Relaxed structures from a DFT study of the etch step *Ga + *OH + HF(g) + HF(g) → *Ga-F + HF(g) + H2O(g) (HF turning OH into H2O, with a second HF as the proton's relay) on GaN(10-10), with one OH on each top Ga and one H on each top N

They can include metastable forms, forms that only their symmetry keeps from distorting, and reference structures, such as a clean host or a free molecule. Many lattices were held, and may come from another functional. Learned potentials proposed many of the starting structures, and made any amorphous part.

A slab (2 F, 48 Ga, 26 H, 48 N and 12 O atoms), relaxed in r2SCAN+rVV10 with the first 66 atoms held:
136
Lattice="10.8451 0 0 -4.9375 9.0948 0 0 0 27.5" pbc="T T F"
H 3.904 1.335 6
H 6.695 2.85 6.001
H -1.358 4.366 6.001
H 1.434 5.881 6
H 4.227 7.397 6
H -3.826 8.913 6
O 1.875 0.175 6.474
O 4.667 1.692 6.474
O 7.458 3.207 6.474
O -0.595 4.723 6.474
O 2.197 6.238 6.474
O 4.99 7.754 6.474
H 8.355 1.286 7.27
H 0.302 2.801 7.27
H 3.094 4.317 7.27
H 5.886 5.833 7.27
H -2.167 7.349 7.27
H 0.626 8.865 7.27
Ga 1.416 0.73 8.147
Ga 4.208 2.245 8.147
Ga 7 3.761 8.147
Ga -1.053 5.277 8.147
Ga 1.739 6.793 8.147
Ga 4.531 8.308 8.147
N 8.535 0.926 8.213
N 0.482 2.442 8.213
N 3.275 3.957 8.213
N 6.067 5.473 8.213
N -1.986 6.989 8.213
N 0.806 8.505 8.213
Ga 6.812 0.773 9.089
N 3.098 0.956 9.089
Ga -1.241 2.288 9.089
N 5.89 2.471 9.089
Ga 1.551 3.804 9.089
N -2.163 3.987 9.089
Ga 4.343 5.32 9.089
N 0.629 5.503 9.089
Ga -3.71 6.836 9.089
N 3.421 7.019 9.089
Ga -0.918 8.352 9.089
N -4.632 8.535 9.089
Ga 0.002 0.001 10.917
N 7.124 0.199 10.915
Ga 2.794 1.516 10.917
N -0.929 1.715 10.915
Ga 5.586 3.032 10.918
N 1.863 3.231 10.915
Ga -2.467 4.548 10.918
N 4.656 4.747 10.915
Ga 0.325 6.064 10.917
N -3.397 6.262 10.915
Ga 3.117 7.58 10.917
N -0.605 7.778 10.915
Ga 5.424 0.001 11.837
N 1.702 0.199 11.839
Ga 8.216 1.518 11.838
N 4.494 1.715 11.839
Ga 0.163 3.033 11.837
N 7.285 3.231 11.841
Ga 2.955 4.549 11.837
N -0.767 4.746 11.839
Ga 5.747 6.064 11.838
N 2.025 6.262 11.839
Ga -2.306 7.58 11.837
N 4.817 7.778 11.839
Ga 1.399 0.759 13.677
N 8.527 0.96 13.673
Ga 4.191 2.28 13.675
N 0.464 2.471 13.673
Ga 6.986 3.791 13.677
N 3.264 3.991 13.665
Ga -1.07 5.305 13.675
N 6.061 5.509 13.676
Ga 1.725 6.827 13.673
N -2.004 7.019 13.675
Ga 4.518 8.338 13.677
N 0.796 8.539 13.666
Ga 6.826 0.761 14.592
N 3.1 0.958 14.6
Ga -1.232 2.275 14.611
N 5.893 2.473 14.596
Ga 1.564 3.791 14.585
N -2.161 3.992 14.61
Ga 4.354 5.31 14.59
N 0.632 5.506 14.593
Ga -3.701 6.825 14.611
N 3.422 7.023 14.6
Ga -0.904 8.342 14.579
N -4.629 8.538 14.61
Ga -0.007 0.015 16.444
N 7.131 0.204 16.418
Ga 2.788 1.545 16.428
Ga 5.588 3.054 16.424
N 1.871 3.238 16.406
Ga -2.469 4.561 16.44
N 4.665 4.748 16.407
Ga 0.331 6.077 16.419
Ga 3.118 7.6 16.434
N -0.59 7.783 16.406
N -0.927 1.716 16.45
N -3.385 6.269 16.468
N 1.723 0.185 17.315
N 4.517 1.692 17.301
N 7.307 3.206 17.312
N -0.742 4.726 17.303
N 2.05 6.231 17.302
Ga -2.275 7.594 17.32
N 4.835 7.742 17.303
Ga 0.513 9.082 17.344
Ga 8.231 1.489 17.398
Ga 0.197 3.01 17.374
Ga 2.984 4.514 17.359
Ga 5.747 6.029 17.392
H 4.31 2.044 18.244
H 1.496 0.507 18.267
H 7.083 3.557 18.252
H -0.904 5.041 18.263
H 1.854 6.564 18.252
H 4.688 8.072 18.265
O 3.21 3.812 19.028
O 5.872 5.211 19.016
O 0.637 8.351 19.028
O 8.261 0.749 19.058
O 0.473 2.403 19.056
O -1.739 7.081 19.06
H -0.906 7.547 19.328
H 1.236 2.835 19.469
H 3.972 4.24 19.452
H 1.343 8.766 19.546
H 9.041 0.963 19.589
H 6.333 5.721 19.705
F 5.927 8.592 19.81
H -2.549 6.996 19.896
H 6.497 7.923 20.246
F -3.458 6.882 20.622

A slab (2 F, 48 Ga, 26 H, 48 N and 12 O atoms), relaxed in r2SCAN+rVV10 with the first 66 atoms held:
136
Lattice="10.8451 0 0 -4.9375 9.0948 0 0 0 27.5" pbc="T T F"
H 3.904 1.335 6
H 6.695 2.85 6.001
H -1.358 4.366 6.001
H 1.434 5.881 6
H 4.227 7.397 6
H -3.826 8.913 6
O 1.875 0.175 6.474
O 4.667 1.692 6.474
O 7.458 3.207 6.474
O -0.595 4.723 6.474
O 2.197 6.238 6.474
O 4.99 7.754 6.474
H 8.355 1.286 7.27
H 0.302 2.801 7.27
H 3.094 4.317 7.27
H 5.886 5.833 7.27
H -2.167 7.349 7.27
H 0.626 8.865 7.27
Ga 1.416 0.73 8.147
Ga 4.208 2.245 8.147
Ga 7 3.761 8.147
Ga -1.053 5.277 8.147
Ga 1.739 6.793 8.147
Ga 4.531 8.308 8.147
N 8.535 0.926 8.213
N 0.482 2.442 8.213
N 3.275 3.957 8.213
N 6.067 5.473 8.213
N -1.986 6.989 8.213
N 0.806 8.505 8.213
Ga 6.812 0.773 9.089
N 3.098 0.956 9.089
Ga -1.241 2.288 9.089
N 5.89 2.471 9.089
Ga 1.551 3.804 9.089
N -2.163 3.987 9.089
Ga 4.343 5.32 9.089
N 0.629 5.503 9.089
Ga -3.71 6.836 9.089
N 3.421 7.019 9.089
Ga -0.918 8.352 9.089
N -4.632 8.535 9.089
Ga 0.002 0.001 10.917
N 7.124 0.199 10.915
Ga 2.794 1.516 10.917
N -0.929 1.715 10.915
Ga 5.586 3.032 10.918
N 1.863 3.231 10.915
Ga -2.467 4.548 10.918
N 4.656 4.747 10.915
Ga 0.325 6.064 10.917
N -3.397 6.262 10.915
Ga 3.117 7.58 10.917
N -0.605 7.778 10.915
Ga 5.424 0.001 11.837
N 1.702 0.199 11.839
Ga 8.216 1.518 11.838
N 4.494 1.715 11.839
Ga 0.163 3.033 11.837
N 7.285 3.231 11.841
Ga 2.955 4.549 11.837
N -0.767 4.746 11.839
Ga 5.747 6.064 11.838
N 2.025 6.262 11.839
Ga -2.306 7.58 11.837
N 4.817 7.778 11.839
Ga 1.399 0.753 13.676
N 8.527 0.955 13.667
Ga 4.189 2.281 13.67
N 0.465 2.469 13.668
Ga 6.983 3.792 13.675
N 3.261 3.993 13.667
Ga -1.073 5.308 13.673
N 6.061 5.51 13.68
Ga 1.718 6.828 13.672
N -2.009 7.017 13.681
Ga 4.521 8.333 13.676
N 0.78 8.536 13.676
Ga 6.823 0.763 14.577
N 3.102 0.958 14.589
Ga -1.232 2.273 14.594
N 5.891 2.475 14.594
Ga 1.555 3.798 14.579
N -2.161 3.989 14.606
Ga 4.357 5.31 14.597
N 0.623 5.513 14.598
Ga -3.695 6.812 14.636
N 3.419 7.02 14.589
Ga -0.922 8.332 14.609
N -4.626 8.527 14.609
Ga 0 0.002 16.437
N 7.133 0.196 16.4
Ga 2.793 1.555 16.404
N 9.918 1.702 16.426
Ga 5.582 3.074 16.417
N 1.861 3.238 16.394
Ga -2.469 4.556 16.435
N 4.664 4.767 16.419
Ga 0.306 6.087 16.425
Ga 3.114 7.585 16.415
N -3.384 6.253 16.496
N -0.643 7.779 16.46
Ga 5.442 0.003 17.298
N 1.734 0.223 17.299
N 4.517 1.705 17.288
N 7.309 3.191 17.3
Ga 2.975 4.512 17.347
N -0.74 4.705 17.302
N 2.037 6.23 17.293
N 4.816 7.744 17.307
Ga 8.23 1.481 17.357
Ga 0.194 2.991 17.352
Ga 5.766 6.044 17.478
Ga -2.356 7.584 17.482
H 1.488 0.585 18.229
H 4.306 2.042 18.234
H 7.071 3.525 18.242
H 1.866 6.565 18.245
H 4.625 8.117 18.243
H -0.883 5.012 18.266
O 8.371 0.771 19.044
O 0.41 2.336 19.042
O 3.088 3.788 19.022
O 5.693 4.995 19.005
F -3.86 7.363 18.961
O 0.807 8.458 19.01
O -1.287 7.106 19.112
H -0.42 7.635 19.263
H 3.888 4.152 19.435
H 1.169 2.766 19.467
H 1.544 8.888 19.47
H 9.069 1.201 19.557
H 6.097 5.433 19.761
H -1.777 7.028 19.965
H -3.5 7.15 20.272
F -2.997 6.9 21.088

A slab (2 F, 48 Ga, 26 H, 48 N and 12 O atoms), relaxed in r2SCAN+rVV10 with the first 66 atoms held:
136
Lattice="10.8451 0 0 -4.9375 9.0948 0 0 0 27.5" pbc="T T F"
H 3.904 1.335 6
H 6.695 2.85 6.001
H -1.358 4.366 6.001
H 1.434 5.881 6
H 4.227 7.397 6
H -3.826 8.913 6
O 1.875 0.175 6.474
O 4.667 1.692 6.474
O 7.458 3.207 6.474
O -0.595 4.723 6.474
O 2.197 6.238 6.474
O 4.99 7.754 6.474
H 8.355 1.286 7.27
H 0.302 2.801 7.27
H 3.094 4.317 7.27
H 5.886 5.833 7.27
H -2.167 7.349 7.27
H 0.626 8.865 7.27
Ga 1.416 0.73 8.147
Ga 4.208 2.245 8.147
Ga 7 3.761 8.147
Ga -1.053 5.277 8.147
Ga 1.739 6.793 8.147
Ga 4.531 8.308 8.147
N 8.535 0.926 8.213
N 0.482 2.442 8.213
N 3.275 3.957 8.213
N 6.067 5.473 8.213
N -1.986 6.989 8.213
N 0.806 8.505 8.213
Ga 6.812 0.773 9.089
N 3.098 0.956 9.089
Ga -1.241 2.288 9.089
N 5.89 2.471 9.089
Ga 1.551 3.804 9.089
N -2.163 3.987 9.089
Ga 4.343 5.32 9.089
N 0.629 5.503 9.089
Ga -3.71 6.836 9.089
N 3.421 7.019 9.089
Ga -0.918 8.352 9.089
N -4.632 8.535 9.089
Ga 0.002 0.001 10.917
N 7.124 0.199 10.915
Ga 2.794 1.516 10.917
N -0.929 1.715 10.915
Ga 5.586 3.032 10.918
N 1.863 3.231 10.915
Ga -2.467 4.548 10.918
N 4.656 4.747 10.915
Ga 0.325 6.064 10.917
N -3.397 6.262 10.915
Ga 3.117 7.58 10.917
N -0.605 7.778 10.915
Ga 5.424 0.001 11.837
N 1.702 0.199 11.839
Ga 8.216 1.518 11.838
N 4.494 1.715 11.839
Ga 0.163 3.033 11.837
N 7.285 3.231 11.841
Ga 2.955 4.549 11.837
N -0.767 4.746 11.839
Ga 5.747 6.064 11.838
N 2.025 6.262 11.839
Ga -2.306 7.58 11.837
N 4.817 7.778 11.839
Ga 1.397 0.757 13.677
N 8.526 0.958 13.673
Ga 4.189 2.278 13.675
N 0.463 2.47 13.673
Ga 6.984 3.789 13.676
N 3.262 3.99 13.665
Ga -1.071 5.304 13.675
N 6.059 5.507 13.676
Ga 1.723 6.825 13.673
N -2.005 7.017 13.675
Ga 4.516 8.336 13.677
N 0.794 8.537 13.666
Ga 6.825 0.759 14.591
N 3.098 0.958 14.601
Ga -1.233 2.272 14.609
N 5.892 2.471 14.597
Ga 1.561 3.789 14.585
N -2.163 3.99 14.608
Ga 4.352 5.308 14.59
N 0.631 5.504 14.593
Ga -3.702 6.823 14.61
N 3.42 7.022 14.6
Ga -0.906 8.341 14.579
N -4.63 8.536 14.61
Ga 10.837 0.01 16.444
N 7.127 0.202 16.42
Ga 2.785 1.544 16.429
N -0.929 1.712 16.448
Ga 5.585 3.053 16.423
N 1.867 3.237 16.408
Ga -2.472 4.557 16.438
N 4.661 4.746 16.407
Ga 0.327 6.076 16.418
Ga 3.114 7.598 16.433
N -0.594 7.782 16.406
N -3.388 6.265 16.467
N 1.722 0.181 17.314
N 4.514 1.693 17.302
N 7.305 3.202 17.311
N -0.746 4.724 17.3
N 2.045 6.23 17.302
Ga -2.278 7.59 17.32
N 4.832 7.74 17.303
Ga 0.508 9.083 17.345
Ga 8.23 1.486 17.397
Ga 0.192 3.007 17.372
Ga 2.98 4.513 17.361
Ga 5.744 6.027 17.391
H 4.307 2.046 18.245
H 1.492 0.492 18.269
H 7.081 3.556 18.251
H -0.907 5.037 18.261
H 1.848 6.564 18.252
H 4.684 8.073 18.264
O 3.208 3.816 19.03
O 5.875 5.205 19.014
O 0.626 8.35 19.029
O 8.284 0.747 19.058
O 0.451 2.408 19.059
O -1.735 7.073 19.057
H -0.903 7.543 19.324
H 1.215 2.833 19.476
H 3.973 4.242 19.451
H 9.06 0.989 19.581
H 1.316 8.771 19.562
H 6.341 5.709 19.703
F 6.024 8.583 19.776
H -2.53 6.969 19.896
H -4.288 7.897 20.236
F -3.437 6.841 20.634

A slab (2 F, 48 Ga, 26 H, 48 N and 12 O atoms), relaxed in r2SCAN+rVV10 with the first 66 atoms held:
136
Lattice="10.8451 0 0 -4.9375 9.0948 0 0 0 27.5" pbc="T T F"
H 3.904 1.335 6
H 6.695 2.85 6.001
H -1.358 4.366 6.001
H 1.434 5.881 6
H 4.227 7.397 6
H -3.826 8.913 6
O 1.875 0.175 6.474
O 4.667 1.692 6.474
O 7.458 3.207 6.474
O -0.595 4.723 6.474
O 2.197 6.238 6.474
O 4.99 7.754 6.474
H 8.355 1.286 7.27
H 0.302 2.801 7.27
H 3.094 4.317 7.27
H 5.886 5.833 7.27
H -2.167 7.349 7.27
H 0.626 8.865 7.27
Ga 1.416 0.73 8.147
Ga 4.208 2.245 8.147
Ga 7 3.761 8.147
Ga -1.053 5.277 8.147
Ga 1.739 6.793 8.147
Ga 4.531 8.308 8.147
N 8.535 0.926 8.213
N 0.482 2.442 8.213
N 3.275 3.957 8.213
N 6.067 5.473 8.213
N -1.986 6.989 8.213
N 0.806 8.505 8.213
Ga 6.812 0.773 9.089
N 3.098 0.956 9.089
Ga -1.241 2.288 9.089
N 5.89 2.471 9.089
Ga 1.551 3.804 9.089
N -2.163 3.987 9.089
Ga 4.343 5.32 9.089
N 0.629 5.503 9.089
Ga -3.71 6.836 9.089
N 3.421 7.019 9.089
Ga -0.918 8.352 9.089
N -4.632 8.535 9.089
Ga 0.002 0.001 10.917
N 7.124 0.199 10.915
Ga 2.794 1.516 10.917
N -0.929 1.715 10.915
Ga 5.586 3.032 10.918
N 1.863 3.231 10.915
Ga -2.467 4.548 10.918
N 4.656 4.747 10.915
Ga 0.325 6.064 10.917
N -3.397 6.262 10.915
Ga 3.117 7.58 10.917
N -0.605 7.778 10.915
Ga 5.424 0.001 11.837
N 1.702 0.199 11.839
Ga 8.216 1.518 11.838
N 4.494 1.715 11.839
Ga 0.163 3.033 11.837
N 7.285 3.231 11.841
Ga 2.955 4.549 11.837
N -0.767 4.746 11.839
Ga 5.747 6.064 11.838
N 2.025 6.262 11.839
Ga -2.306 7.58 11.837
N 4.817 7.778 11.839
Ga 1.398 0.756 13.676
N 8.526 0.957 13.669
Ga 4.191 2.278 13.675
N 0.464 2.469 13.672
Ga 6.984 3.79 13.677
N 3.26 3.988 13.667
Ga -1.07 5.304 13.676
N 6.059 5.508 13.676
Ga 1.724 6.824 13.675
N -2.004 7.017 13.675
Ga 4.517 8.336 13.676
N 0.795 8.536 13.665
Ga 6.826 0.759 14.587
N 3.1 0.956 14.6
Ga -1.235 2.275 14.602
N 5.893 2.471 14.598
Ga 1.561 3.785 14.591
N -2.163 3.993 14.611
Ga 4.353 5.306 14.588
N 0.632 5.5 14.596
Ga -3.701 6.823 14.611
N 3.422 7.021 14.6
Ga -0.904 8.339 14.579
N -4.63 8.536 14.609
Ga -0.011 0.02 16.44
N 7.132 0.203 16.412
Ga 2.786 1.538 16.429
N 9.908 1.718 16.435
Ga 5.584 3.05 16.426
N 1.862 3.231 16.42
Ga -2.471 4.56 16.443
N 4.663 4.743 16.404
Ga 0.336 6.071 16.423
Ga 3.119 7.6 16.432
N -0.586 7.774 16.403
N -3.386 6.265 16.467
N 1.718 0.177 17.305
N 4.516 1.683 17.303
N 7.3 3.21 17.32
N -0.744 4.727 17.318
N 2.055 6.227 17.302
Ga -2.27 7.587 17.322
N 4.835 7.751 17.307
Ga 0.517 9.076 17.34
Ga 8.227 1.49 17.39
Ga 0.184 2.999 17.378
Ga 2.985 4.51 17.366
Ga 5.741 6.034 17.385
H 4.304 2.035 18.246
H 1.857 6.57 18.248
H 1.535 0.488 18.27
H 7.098 3.549 18.269
H -0.912 5.03 18.281
H 4.671 8.061 18.275
O 0.337 2.298 19.045
O 3.215 3.793 19.024
O 5.891 5.276 19.037
O 0.687 8.312 19.003
O 8.271 0.754 19.051
O -1.778 7.225 19.111
H -0.855 7.557 19.265
H 3.977 4.218 19.448
H 1.077 2.662 19.55
H 1.375 8.739 19.535
H 9.015 1.047 19.593
H 5.882 5.964 19.72
H -2.464 7.931 19.797
F 5.505 7.825 20.168
H -4.443 8.229 20.296
F -3.143 8.69 20.315

A slab (2 F, 48 Ga, 26 H, 48 N and 12 O atoms), relaxed in r2SCAN+rVV10 with the first 66 atoms held:
136
Lattice="10.8451 0 0 -4.9375 9.0948 0 0 0 27.5" pbc="T T F"
H 3.904 1.335 6
H 6.695 2.85 6.001
H -1.358 4.366 6.001
H 1.434 5.881 6
H 4.227 7.397 6
H -3.826 8.913 6
O 1.875 0.175 6.474
O 4.667 1.692 6.474
O 7.458 3.207 6.474
O -0.595 4.723 6.474
O 2.197 6.238 6.474
O 4.99 7.754 6.474
H 8.355 1.286 7.27
H 0.302 2.801 7.27
H 3.094 4.317 7.27
H 5.886 5.833 7.27
H -2.167 7.349 7.27
H 0.626 8.865 7.27
Ga 1.416 0.73 8.147
Ga 4.208 2.245 8.147
Ga 7 3.761 8.147
Ga -1.053 5.277 8.147
Ga 1.739 6.793 8.147
Ga 4.531 8.308 8.147
N 8.535 0.926 8.213
N 0.482 2.442 8.213
N 3.275 3.957 8.213
N 6.067 5.473 8.213
N -1.986 6.989 8.213
N 0.806 8.505 8.213
Ga 6.812 0.773 9.089
N 3.098 0.956 9.089
Ga -1.241 2.288 9.089
N 5.89 2.471 9.089
Ga 1.551 3.804 9.089
N -2.163 3.987 9.089
Ga 4.343 5.32 9.089
N 0.629 5.503 9.089
Ga -3.71 6.836 9.089
N 3.421 7.019 9.089
Ga -0.918 8.352 9.089
N -4.632 8.535 9.089
Ga 0.002 0.001 10.917
N 7.124 0.199 10.915
Ga 2.794 1.516 10.917
N -0.929 1.715 10.915
Ga 5.586 3.032 10.918
N 1.863 3.231 10.915
Ga -2.467 4.548 10.918
N 4.656 4.747 10.915
Ga 0.325 6.064 10.917
N -3.397 6.262 10.915
Ga 3.117 7.58 10.917
N -0.605 7.778 10.915
Ga 5.424 0.001 11.837
N 1.702 0.199 11.839
Ga 8.216 1.518 11.838
N 4.494 1.715 11.839
Ga 0.163 3.033 11.837
N 7.285 3.231 11.841
Ga 2.955 4.549 11.837
N -0.767 4.746 11.839
Ga 5.747 6.064 11.838
N 2.025 6.262 11.839
Ga -2.306 7.58 11.837
N 4.817 7.778 11.839
Ga 1.399 0.76 13.677
N 8.518 0.956 13.665
Ga 4.188 2.276 13.678
N 0.471 2.476 13.673
Ga 6.976 3.789 13.674
N 3.258 3.988 13.675
Ga -1.07 5.306 13.674
N 6.05 5.505 13.67
Ga 1.72 6.825 13.674
N -1.998 7.023 13.674
Ga 4.51 8.337 13.674
N 0.786 8.535 13.674
Ga 6.819 0.761 14.592
N 3.098 0.958 14.609
Ga 9.607 2.278 14.581
N 5.886 2.475 14.605
Ga 1.563 3.79 14.605
N 8.676 3.99 14.592
Ga 4.351 5.307 14.596
N 0.63 5.505 14.597
Ga -3.704 6.827 14.583
N 3.419 7.02 14.601
Ga -0.908 8.339 14.606
N -4.634 8.537 14.598
Ga 10.825 0.018 16.424
N 7.122 0.204 16.412
Ga 2.794 1.53 16.443
N 9.911 1.713 16.402
Ga 5.573 3.042 16.439
Ga 8.359 4.564 16.418
N 4.659 4.748 16.427
Ga 0.322 6.077 16.426
N -3.4 6.268 16.415
Ga 3.096 7.597 16.43
N 1.869 3.23 16.45
N -0.608 7.777 16.454
N 1.697 0.181 17.301
N 4.515 1.679 17.322
Ga 0.154 3.009 17.343
N 7.302 3.204 17.307
N -0.763 4.72 17.263
N 2.035 6.23 17.311
Ga -2.309 7.569 17.336
N 4.822 7.75 17.304
Ga 8.231 1.485 17.361
Ga 2.978 4.533 17.387
Ga 5.757 6.047 17.357
Ga 0.516 9.067 17.399
H 1.817 6.608 18.246
H 4.62 8.11 18.246
H 1.575 0.495 18.272
H 4.322 2.011 18.275
H 7.131 3.554 18.256
H -0.859 4.984 18.25
O 8.493 0.796 19.031
O 3.591 4.042 19.039
O 6.323 5.57 19.039
O 0.894 8.337 19.016
O 0.252 2.41 19.069
O -2.153 7.081 19.151
H 9.244 1.251 19.445
H -2.976 6.599 19.396
H 1.592 8.828 19.473
H 5.595 5.22 19.571
H 0.209 3.122 19.718
H 2.918 3.756 19.666
H -1.022 6.244 19.719
H -1.965 8.556 19.801
F 2.992 0.417 19.903
F -0.38 5.535 19.948

A slab (1 F, 48 Ga, 23 H, 48 N and 11 O atoms), relaxed in r2SCAN+rVV10 with the first 66 atoms held:
131
Lattice="10.8451 0 0 -4.9375 9.0948 0 0 0 27.5" pbc="T T F"
H 3.904 1.335 6
H 6.695 2.85 6.001
H -1.358 4.366 6.001
H 1.434 5.881 6
H 4.227 7.397 6
H -3.826 8.913 6
O 1.875 0.175 6.474
O 4.667 1.692 6.474
O 7.458 3.207 6.474
O -0.595 4.723 6.474
O 2.197 6.238 6.474
O 4.99 7.754 6.474
H 8.355 1.286 7.27
H 0.302 2.801 7.27
H 3.094 4.317 7.27
H 5.886 5.833 7.27
H -2.167 7.349 7.27
H 0.626 8.865 7.27
Ga 1.416 0.73 8.147
Ga 4.208 2.245 8.147
Ga 7 3.761 8.147
Ga -1.053 5.277 8.147
Ga 1.739 6.793 8.147
Ga 4.531 8.308 8.147
N 8.535 0.926 8.213
N 0.482 2.442 8.213
N 3.275 3.957 8.213
N 6.067 5.473 8.213
N -1.986 6.989 8.213
N 0.806 8.505 8.213
Ga 6.812 0.773 9.089
N 3.098 0.956 9.089
Ga -1.241 2.288 9.089
N 5.89 2.471 9.089
Ga 1.551 3.804 9.089
N -2.163 3.987 9.089
Ga 4.343 5.32 9.089
N 0.629 5.503 9.089
Ga -3.71 6.836 9.089
N 3.421 7.019 9.089
Ga -0.918 8.352 9.089
N -4.632 8.535 9.089
Ga 0.002 0.001 10.917
N 7.124 0.199 10.915
Ga 2.794 1.516 10.917
N -0.929 1.715 10.915
Ga 5.586 3.032 10.918
N 1.863 3.231 10.915
Ga -2.467 4.548 10.918
N 4.656 4.747 10.915
Ga 0.325 6.064 10.917
N -3.397 6.262 10.915
Ga 3.117 7.58 10.917
N -0.605 7.778 10.915
Ga 5.424 0.001 11.837
N 1.702 0.199 11.839
Ga 8.216 1.518 11.838
N 4.494 1.715 11.839
Ga 0.163 3.033 11.837
N 7.285 3.231 11.841
Ga 2.955 4.549 11.837
N -0.767 4.746 11.839
Ga 5.747 6.064 11.838
N 2.025 6.262 11.839
Ga -2.306 7.58 11.837
N 4.817 7.778 11.839
Ga 1.398 0.759 13.673
N 8.517 0.956 13.674
Ga 4.192 2.277 13.676
N 0.469 2.473 13.665
Ga 6.981 3.787 13.677
N 3.263 3.989 13.668
Ga -1.07 5.307 13.675
N 6.049 5.5 13.671
Ga 1.722 6.825 13.676
N -2.005 7.018 13.669
Ga 4.512 8.337 13.675
N 0.797 8.54 13.674
Ga 6.825 0.757 14.616
N 3.098 0.957 14.598
Ga -1.233 2.279 14.586
N 5.891 2.47 14.609
Ga 1.562 3.789 14.588
N -2.165 3.992 14.603
Ga 4.351 5.304 14.599
N 0.63 5.503 14.6
Ga 7.137 6.82 14.587
N 3.421 7.021 14.605
Ga -0.907 8.339 14.581
N -4.631 8.534 14.599
Ga 10.83 0.022 16.424
Ga 2.79 1.537 16.426
N -0.922 1.725 16.405
Ga 5.581 3.04 16.44
N 1.871 3.235 16.413
Ga 8.368 4.554 16.434
N 4.658 4.742 16.428
Ga 0.324 6.08 16.428
N 7.439 6.253 16.427
Ga 3.112 7.596 16.438
N -0.608 7.774 16.404
N 7.126 0.2 16.459
N 1.715 0.174 17.303
N 4.51 1.677 17.318
N 7.305 3.197 17.322
N -0.75 4.722 17.312
N 2.045 6.232 17.311
Ga -2.301 7.57 17.296
N 4.838 7.754 17.314
Ga 8.252 1.488 17.402
Ga 0.186 3.002 17.353
Ga 2.97 4.519 17.374
Ga 5.749 6.037 17.377
Ga 0.499 9.053 17.396
H 1.838 6.604 18.249
H 4.628 8.138 18.247
H 1.517 0.519 18.25
H 4.299 2.037 18.257
H 7.098 3.551 18.263
H -0.922 5.041 18.27
O 8.714 0.845 19.034
O 0.459 2.329 19.03
O 3.165 3.794 19.04
O 5.93 5.296 19.04
F -2 7.004 18.99
O 0.797 8.32 19.031
H 9.476 1.332 19.388
H -0.024 8.014 19.437
H 1.194 2.782 19.47
H 3.865 4.244 19.535
H 6.507 5.796 19.628

A slab (1 F, 48 Ga, 23 H, 48 N and 11 O atoms), relaxed in r2SCAN+rVV10 with the first 66 atoms held:
131
Lattice="10.8451 0 0 -4.9375 9.0948 0 0 0 27.5" pbc="T T F"
H 3.904 1.335 6
H 6.695 2.85 6.001
H -1.358 4.366 6.001
H 1.434 5.881 6
H 4.227 7.397 6
H -3.826 8.913 6
O 1.875 0.175 6.474
O 4.667 1.692 6.474
O 7.458 3.207 6.474
O -0.595 4.723 6.474
O 2.197 6.238 6.474
O 4.99 7.754 6.474
H 8.355 1.286 7.27
H 0.302 2.801 7.27
H 3.094 4.317 7.27
H 5.886 5.833 7.27
H -2.167 7.349 7.27
H 0.626 8.865 7.27
Ga 1.416 0.73 8.147
Ga 4.208 2.245 8.147
Ga 7 3.761 8.147
Ga -1.053 5.277 8.147
Ga 1.739 6.793 8.147
Ga 4.531 8.308 8.147
N 8.535 0.926 8.213
N 0.482 2.442 8.213
N 3.275 3.957 8.213
N 6.067 5.473 8.213
N -1.986 6.989 8.213
N 0.806 8.505 8.213
Ga 6.812 0.773 9.089
N 3.098 0.956 9.089
Ga -1.241 2.288 9.089
N 5.89 2.471 9.089
Ga 1.551 3.804 9.089
N -2.163 3.987 9.089
Ga 4.343 5.32 9.089
N 0.629 5.503 9.089
Ga -3.71 6.836 9.089
N 3.421 7.019 9.089
Ga -0.918 8.352 9.089
N -4.632 8.535 9.089
Ga 0.002 0.001 10.917
N 7.124 0.199 10.915
Ga 2.794 1.516 10.917
N -0.929 1.715 10.915
Ga 5.586 3.032 10.918
N 1.863 3.231 10.915
Ga -2.467 4.548 10.918
N 4.656 4.747 10.915
Ga 0.325 6.064 10.917
N -3.397 6.262 10.915
Ga 3.117 7.58 10.917
N -0.605 7.778 10.915
Ga 5.424 0.001 11.837
N 1.702 0.199 11.839
Ga 8.216 1.518 11.838
N 4.494 1.715 11.839
Ga 0.163 3.033 11.837
N 7.285 3.231 11.841
Ga 2.955 4.549 11.837
N -0.767 4.746 11.839
Ga 5.747 6.064 11.838
N 2.025 6.262 11.839
Ga -2.306 7.58 11.837
N 4.817 7.778 11.839
Ga 1.398 0.759 13.673
N 8.519 0.956 13.671
Ga 4.19 2.276 13.676
N 0.47 2.474 13.666
Ga 6.981 3.787 13.676
N 3.261 3.989 13.669
Ga -1.07 5.307 13.675
N 6.048 5.5 13.668
Ga 1.721 6.824 13.677
N -2.003 7.019 13.669
Ga 4.511 8.337 13.675
N 0.793 8.538 13.676
Ga 6.825 0.758 14.608
N 3.098 0.956 14.601
Ga -1.233 2.278 14.587
N 5.889 2.47 14.605
Ga 1.561 3.791 14.589
N -2.164 3.991 14.601
Ga 4.351 5.304 14.596
N 0.628 5.506 14.605
Ga 7.137 6.82 14.584
N 3.421 7.021 14.605
Ga -0.909 8.336 14.591
N -4.631 8.535 14.598
Ga 10.832 0.02 16.424
N 7.127 0.203 16.446
Ga 2.787 1.534 16.427
N -0.921 1.724 16.407
Ga 5.583 3.044 16.434
N 1.871 3.234 16.416
Ga 8.367 4.557 16.431
N 4.657 4.742 16.424
Ga 0.323 6.082 16.436
N 7.437 6.253 16.413
Ga 3.111 7.597 16.438
N -0.61 7.777 16.426
N 1.716 0.172 17.307
N 4.507 1.684 17.325
N 7.304 3.197 17.317
N -0.754 4.723 17.315
N 2.046 6.231 17.313
Ga -2.308 7.559 17.317
N 4.837 7.753 17.311
Ga 8.25 1.486 17.399
Ga 0.183 3.005 17.353
Ga 2.971 4.518 17.369
Ga 5.754 6.036 17.371
Ga 0.501 9.069 17.39
H 4.633 8.126 18.249
H 1.512 0.519 18.252
H 4.287 2.067 18.253
H 7.097 3.553 18.258
H -0.93 5.042 18.273
H 1.845 6.591 18.256
O 8.702 0.877 19.049
O 0.46 2.334 19.032
O 3.195 3.798 19.038
O 5.942 5.309 19.039
F -2.183 6.913 18.996
O 0.886 8.276 18.977
H 9.478 1.357 19.382
H 1.191 2.792 19.473
H 3.896 4.262 19.518
H 6.6 5.783 19.564
H 0.463 8.616 19.77
